Relaxed structures: P63/mmc Ti(10-10) on Pnma SrSnO3(010)

7 cells of Ti(10-10) on 3 of SrSnO3(010), with [1-21-3] along [001]; the film is strained by +4.2% and −1.1% in the plane and −1.1% along its normal. The learned potential PET-MAD placed the film on the substrate, for up to three pairs of terminations. DFT then relaxed up to 6 Å on each side of the interface, with the rest of the substrate held and the rest of the film rigid, and the same atoms of each slab alone.

The interface (O90Sn30Sr30Ti70), relaxed in r2SCAN+rVV10:
220
Lattice="5.7181 0 0 0 17.1567 0 0 0 44.8" pbc="T T F"
O 0.296 0.087 6.652
O 2.564 2.946 6.653
O 0.296 5.806 6.652
O 2.564 8.664 6.653
O 0.296 11.525 6.652
O 2.564 14.383 6.653
Sr 0.093 2.667 6.827
Sr 2.773 5.524 6.828
Sr 0.093 8.386 6.827
Sr 2.773 11.243 6.828
Sr 0.093 14.105 6.827
Sr 2.773 16.962 6.828
O 4.541 4.031 8.448
O 4.541 9.75 8.448
O 4.541 15.469 8.448
O 4.036 1.17 8.452
O 4.036 6.889 8.452
O 4.036 12.608 8.452
Sn 2.87 2.846 8.666
Sn 5.71 5.705 8.665
Sn 2.87 8.565 8.666
Sn 5.71 11.425 8.665
Sn 2.87 14.284 8.666
Sn 5.71 17.143 8.665
O 1.186 1.665 8.945
O 1.673 4.523 8.943
O 1.186 7.384 8.945
O 1.673 10.242 8.943
O 1.186 13.102 8.945
O 1.673 15.961 8.943
Sr 2.837 0.162 10.723
O 3.232 2.777 10.695
Sr 0.023 3.024 10.722
O 5.347 5.635 10.694
Sr 2.837 5.88 10.723
O 3.232 8.496 10.695
Sr 0.023 8.742 10.722
O 5.347 11.354 10.694
Sr 2.837 11.599 10.723
O 3.232 14.215 10.695
Sr 0.023 14.461 10.722
O 5.347 17.073 10.694
O 1.242 1.615 12.434
O 1.617 4.475 12.434
O 1.242 7.334 12.434
O 1.617 10.194 12.434
O 1.242 13.053 12.434
O 1.617 15.913 12.434
Sn 0 0 12.716
Sn 2.859 2.86 12.716
Sn 0 5.719 12.716
Sn 2.859 8.578 12.716
Sn 0 11.438 12.716
Sn 2.859 14.297 12.716
O 4.101 1.244 12.998
O 4.476 4.103 12.998
O 4.101 6.963 12.998
O 4.476 9.822 12.998
O 4.101 12.682 12.998
O 4.476 15.541 12.998
O 0.38 0.071 14.737
Sr 5.689 2.712 14.737
O 2.479 2.93 14.737
Sr 2.888 5.571 14.737
O 0.38 5.79 14.737
Sr 5.689 8.431 14.737
O 2.479 8.649 14.737
Sr 2.888 11.29 14.737
O 0.38 11.508 14.737
Sr 5.689 14.149 14.737
O 2.479 14.368 14.737
Sr 2.888 17.009 14.737
O 4.101 1.244 16.475
O 4.476 4.103 16.475
O 4.101 6.963 16.475
O 4.476 9.822 16.475
O 4.101 12.682 16.475
O 4.476 15.541 16.475
Sn 0 0 16.757
Sn 2.859 2.86 16.757
Sn 0 5.719 16.757
Sn 2.859 8.578 16.757
Sn 0 11.438 16.757
Sn 2.859 14.297 16.757
O 1.242 1.615 17.039
O 1.617 4.475 17.039
O 1.242 7.334 17.039
O 1.617 10.194 17.039
O 1.242 13.053 17.039
O 1.617 15.913 17.039
Sr 2.83 0.148 18.777
O 3.24 2.789 18.777
Sr 0.029 3.007 18.777
O 5.338 5.648 18.777
Sr 2.83 5.867 18.777
O 3.24 8.508 18.777
Sr 0.029 8.726 18.777
O 5.338 11.367 18.777
Sr 2.83 11.586 18.777
O 3.24 14.227 18.777
Sr 0.029 14.445 18.777
O 5.338 17.086 18.777
O 1.258 1.604 20.433
O 1.174 7.408 20.541
O 1.657 10.203 20.499
O 1.627 4.531 20.559
O 1.254 13.027 20.557
O 1.604 15.909 20.583
Sn 0.009 0.036 20.79
Sn 2.862 2.875 20.789
Sn 0.004 5.749 20.833
Sn 2.851 8.547 20.793
Sn 0.017 11.392 20.775
Sn 2.859 14.308 20.818
O 4.108 1.245 20.989
O 4.477 9.804 21.027
O 4.148 12.69 21.044
O 4.513 4.114 21.058
O 4.055 6.926 21.11
O 4.462 15.567 21.079
Sr 5.672 14.11 22.639
Sr 0.066 2.783 22.714
Sr 2.898 11.316 22.674
Sr 2.956 0.012 22.761
O 0.285 0.252 22.84
O 2.507 2.84 22.751
Sr 5.628 8.473 22.78
O 2.627 8.679 22.838
O 0.387 11.223 22.824
Sr 2.934 5.42 22.883
O 0.362 5.957 22.918
O 2.442 14.261 22.852
O 4.322 12.705 24.213
O 4.526 4.158 24.361
O 4.317 15.712 24.398
Sn 0.414 16.528 24.836
Sn 0.007 11.424 24.895
Sn 3.07 14.147 24.93
Sn 2.564 8.655 24.963
O 4.43 9.706 25.002
Sn 5.636 5.673 25.108
O 3.842 6.866 25.14
Sn 3.489 2.809 25.574
O 5.391 0.214 26.726
O 2.986 4.736 26.712
Ti 4.668 9.512 27.018
O 0.389 13.534 27.02
O 2.099 16.188 26.954
O 1.478 2.574 27.056
Ti 3.186 6.675 27.06
O 0.429 8.307 27.127
O 2.573 10.656 27.203
Ti 1.168 4.479 27.413
Ti 0.79 11.724 27.534
Ti 5.422 1.998 27.629
Ti 2.08 14.316 27.581
Ti 3.781 16.706 27.611
Ti 4.194 4.355 28.234
Ti 1.77 9.22 28.192
Ti 4.886 14.231 28.302
Ti 0.823 16.691 28.307
Ti 5.707 6.911 28.36
Ti 2.621 1.968 28.474
Ti 3.445 11.807 28.461
Ti 2.1 5.741 29.924
Ti 3.743 8.129 29.932
Ti 5.472 10.535 29.931
Ti 4.622 0.803 30.148
Ti 0.423 3.312 30.106
Ti 1.507 13.019 30.116
Ti 3.068 15.432 30.141
Ti 1.739 0.778 30.817
Ti 0.895 8.102 30.824
Ti 2.587 10.556 30.842
Ti 0.177 15.464 30.813
Ti 3.324 3.239 30.87
Ti 4.991 5.714 30.859
Ti 4.313 12.995 30.88
Ti 5.439 2.006 32.526
Ti 1.354 4.457 32.526
Ti 2.988 6.908 32.526
Ti 4.622 9.358 32.526
Ti 0.537 11.809 32.526
Ti 2.171 14.261 32.526
Ti 3.805 16.711 32.526
Ti 2.581 2.009 33.346
Ti 4.214 4.46 33.346
Ti 0.13 6.911 33.346
Ti 1.764 9.362 33.346
Ti 3.397 11.813 33.346
Ti 5.031 14.264 33.346
Ti 0.947 16.715 33.346
Ti 4.614 0.782 35.041
Ti 0.53 3.232 35.041
Ti 2.163 5.684 35.041
Ti 3.797 8.134 35.041
Ti 5.431 10.585 35.041
Ti 1.347 13.036 35.041
Ti 2.98 15.487 35.041
Ti 1.759 0.786 35.832
Ti 3.393 3.237 35.832
Ti 5.027 5.688 35.832
Ti 0.942 8.139 35.832
Ti 2.576 10.589 35.832
Ti 4.21 13.04 35.832
Ti 0.126 15.492 35.832
Ti 5.427 1.992 37.411
Ti 1.343 4.443 37.411
Ti 2.977 6.894 37.411
Ti 4.61 9.345 37.411
Ti 0.526 11.796 37.411
Ti 2.16 14.247 37.411
Ti 3.793 16.698 37.411
Ti 2.568 2.003 38.18
Ti 4.202 4.454 38.18
Ti 0.117 6.905 38.18
Ti 1.751 9.356 38.18
Ti 3.385 11.807 38.18
Ti 5.019 14.258 38.18
Ti 0.934 16.709 38.18

The strained slab of P63/mmc Ti(10-10) alone (Ti70), relaxed in r2SCAN+rVV10:
70
Lattice="5.7181 0 0 0 17.1567 0 0 0 24" pbc="T T F"
Ti 5.43 1.999 6.692
Ti 1.346 4.45 6.692
Ti 2.98 6.901 6.692
Ti 4.613 9.351 6.692
Ti 0.529 11.803 6.692
Ti 2.163 14.253 6.692
Ti 3.797 16.704 6.692
Ti 2.573 1.999 7.476
Ti 4.207 4.45 7.476
Ti 0.122 6.901 7.476
Ti 1.756 9.352 7.476
Ti 3.39 11.803 7.476
Ti 5.024 14.254 7.476
Ti 0.939 16.704 7.476
Ti 4.614 0.772 9.07
Ti 0.53 3.223 9.07
Ti 2.164 5.674 9.07
Ti 3.798 8.124 9.07
Ti 5.431 10.575 9.07
Ti 1.347 13.027 9.07
Ti 2.981 15.477 9.07
Ti 1.756 0.773 9.894
Ti 3.39 3.224 9.894
Ti 5.024 5.675 9.894
Ti 0.94 8.126 9.894
Ti 2.573 10.576 9.894
Ti 4.207 13.027 9.894
Ti 0.123 15.479 9.894
Ti 5.433 1.996 11.586
Ti 1.348 4.447 11.586
Ti 2.982 6.898 11.586
Ti 4.616 9.349 11.586
Ti 0.531 11.8 11.586
Ti 2.165 14.251 11.586
Ti 3.799 16.702 11.586
Ti 2.575 1.999 12.406
Ti 4.208 4.45 12.406
Ti 0.124 6.901 12.406
Ti 1.758 9.352 12.406
Ti 3.391 11.803 12.406
Ti 5.025 14.254 12.406
Ti 0.941 16.705 12.406
Ti 4.608 0.772 14.101
Ti 0.523 3.223 14.101
Ti 2.157 5.674 14.101
Ti 3.791 8.125 14.101
Ti 5.425 10.576 14.101
Ti 1.34 13.027 14.101
Ti 2.974 15.477 14.101
Ti 1.753 0.776 14.892
Ti 3.387 3.227 14.892
Ti 5.021 5.678 14.892
Ti 0.936 8.129 14.892
Ti 2.57 10.58 14.892
Ti 4.204 13.031 14.892
Ti 0.119 15.482 14.892
Ti 5.421 1.982 16.471
Ti 1.337 4.433 16.471
Ti 2.97 6.884 16.471
Ti 4.604 9.335 16.471
Ti 0.52 11.786 16.471
Ti 2.154 14.237 16.471
Ti 3.787 16.688 16.471
Ti 2.562 1.993 17.24
Ti 4.196 4.444 17.24
Ti 0.111 6.895 17.24
Ti 1.745 9.346 17.24
Ti 3.379 11.797 17.24
Ti 5.013 14.248 17.24
Ti 0.928 16.699 17.24
